Relaxed point defects in TiMnCo (Imma)

Each is one defect in a periodic cell, named by the atoms that it adds and removes. Nearby atoms may have rearranged, and its site needn't be the most stable one. Unless it was free, the lattice is the bulk crystal's, which may come from another functional.

One Ti vacancy (Co16Mn16Ti15, net moment 51.6 μB), relaxed in r2SCAN:
47
Lattice="9.6112 0 0 -4.8056 5.088 -6.6411 4.8056 5.088 6.6411" pbc="T T T"
Ti 0 6.36 -4.106
Mn 2.405 2.548 -3.306
Mn 7.207 2.548 -3.306
Mn -2.395 5.088 -3.338
Mn 2.395 5.088 -3.338
Ti 4.806 3.947 -2.612
Ti 0 3.826 -2.544
Co 3.601 1.272 -1.651
Co 6.011 1.272 -1.651
Co 1.218 6.36 -1.666
Co 3.63 6.36 -1.682
Co 5.981 6.36 -1.682
Co 8.393 6.36 -1.666
Co 1.203 1.272 -1.647
Co 8.408 1.272 -1.647
Ti 2.411 3.837 -0.794
Ti 7.2 3.837 -0.794
Ti 2.411 8.883 -0.794
Ti 7.2 8.883 -0.794
Mn 4.806 2.548 -0.004
Mn 0 2.575 -0.013
Mn 0 5.097 -0.016
Mn 4.806 5.095 0.01
Mn 0 7.623 -0.016
Mn 4.806 7.625 0.01
Mn 0 10.145 -0.013
Ti 2.407 1.272 0.8
Ti 7.204 1.272 0.8
Ti 2.405 6.36 0.804
Ti 7.207 6.36 0.804
Co 1.209 3.844 1.641
Co 8.402 3.844 1.641
Co 1.209 8.876 1.641
Co 8.402 8.876 1.641
Co 3.603 3.824 1.66
Co 6.008 3.824 1.66
Co 3.603 8.896 1.66
Co 6.008 8.896 1.66
Ti 4.806 6.36 2.563
Ti 9.611 6.36 2.568
Mn 2.41 2.544 3.303
Mn 7.201 2.544 3.303
Mn 7.21 5.085 3.335
Mn 12.012 5.085 3.335
Ti 9.611 3.685 4.029
Ti 4.806 3.806 4.097
Mn 9.611 5.084 6.637

One Mn vacancy (Co16Mn15Ti16, net moment 46.6 μB), relaxed in r2SCAN:
47
Lattice="9.6112 0 0 -4.8056 5.088 -6.6411 4.8056 5.088 6.6411" pbc="T T T"
Co -1.208 3.82 -4.976
Co 1.208 3.82 -4.976
Co 3.641 3.901 -5.013
Co 5.971 3.901 -5.013
Ti 4.806 6.348 -4.092
Ti 0 6.358 -4.082
Mn -2.403 2.544 -3.321
Mn 2.403 2.544 -3.321
Mn 2.403 5.088 -3.311
Mn 7.208 5.088 -3.311
Ti 0 3.792 -2.528
Ti 4.806 3.823 -2.525
Co 1.199 6.368 -1.653
Co 3.605 6.363 -1.66
Co 6.007 6.363 -1.66
Co 8.412 6.368 -1.653
Ti 2.401 3.798 -0.763
Ti 7.21 3.798 -0.763
Ti 2.44 8.912 -0.796
Ti 7.172 8.912 -0.796
Mn 4.806 0 0
Mn 4.806 2.543 -0.003
Mn 9.611 2.468 0.03
Mn 0 5.088 0
Mn 4.806 5.088 0
Mn 4.806 7.633 0.003
Mn 0 7.708 -0.03
Ti 2.44 1.264 0.796
Ti 7.172 1.264 0.796
Ti 2.401 6.378 0.763
Ti 7.21 6.378 0.763
Co 1.199 3.808 1.653
Co 3.605 3.813 1.66
Co 6.007 3.813 1.66
Co 8.412 3.808 1.653
Ti 4.806 6.353 2.525
Ti 9.611 6.384 2.528
Mn 2.403 2.544 3.321
Mn 7.208 2.544 3.321
Mn 2.403 5.088 3.311
Mn 7.208 5.088 3.311
Ti 4.806 3.828 4.092
Ti 9.611 3.819 4.082
Co 3.641 6.275 5.013
Co 5.971 6.275 5.013
Co 8.403 6.356 4.976
Co 10.819 6.356 4.976

One Co vacancy (Co15Mn16Ti16, net moment 48.1 μB), relaxed in r2SCAN:
47
Lattice="9.6112 0 0 -4.8056 5.088 -6.6411 4.8056 5.088 6.6411" pbc="T T T"
Mn 4.811 5.093 -6.63
Co -1.201 3.816 -4.981
Co 3.604 3.816 -4.981
Co 6.012 3.823 -4.968
Ti -0.037 6.36 -4.072
Ti 4.751 6.36 -4.121
Mn 2.376 5.078 -3.317
Mn 7.146 5.09 -3.23
Mn 7.146 7.63 -3.23
Ti 4.773 3.75 -2.572
Ti -0.01 3.807 -2.534
Co 3.683 6.36 -1.756
Co 1.201 1.272 -1.66
Co 3.597 1.272 -1.658
Co 6.007 1.272 -1.66
Co 1.201 6.36 -1.66
Co 8.331 6.36 -1.565
Ti 2.413 3.807 -0.787
Ti 2.413 8.913 -0.787
Ti 7.24 3.75 -0.749
Ti 7.24 8.97 -0.749
Mn 4.868 5.09 -0.09
Mn 4.868 7.63 -0.09
Mn 4.799 0.003 0.003
Mn 4.799 2.541 0.003
Mn 9.616 2.539 0.011
Mn 0.027 5.078 -0.004
Mn 0.027 7.642 -0.004
Ti 2.396 1.272 0.805
Ti 7.196 1.272 0.794
Ti 2.44 6.36 0.751
Ti 7.263 6.36 0.801
Co 6.002 3.823 1.648
Co 6.002 8.897 1.648
Co 3.604 3.816 1.66
Co 8.41 3.816 1.66
Co 10.818 3.809 1.673
Ti 4.812 6.36 2.516
Ti 9.624 6.36 2.526
Mn 7.182 2.554 3.324
Mn 2.41 5.091 3.318
Mn 7.203 5.093 3.309
Mn 2.41 7.629 3.318
Mn 7.203 7.627 3.309
Ti 4.796 3.825 4.107
Ti 9.579 3.882 4.07
Co 3.611 6.36 4.979
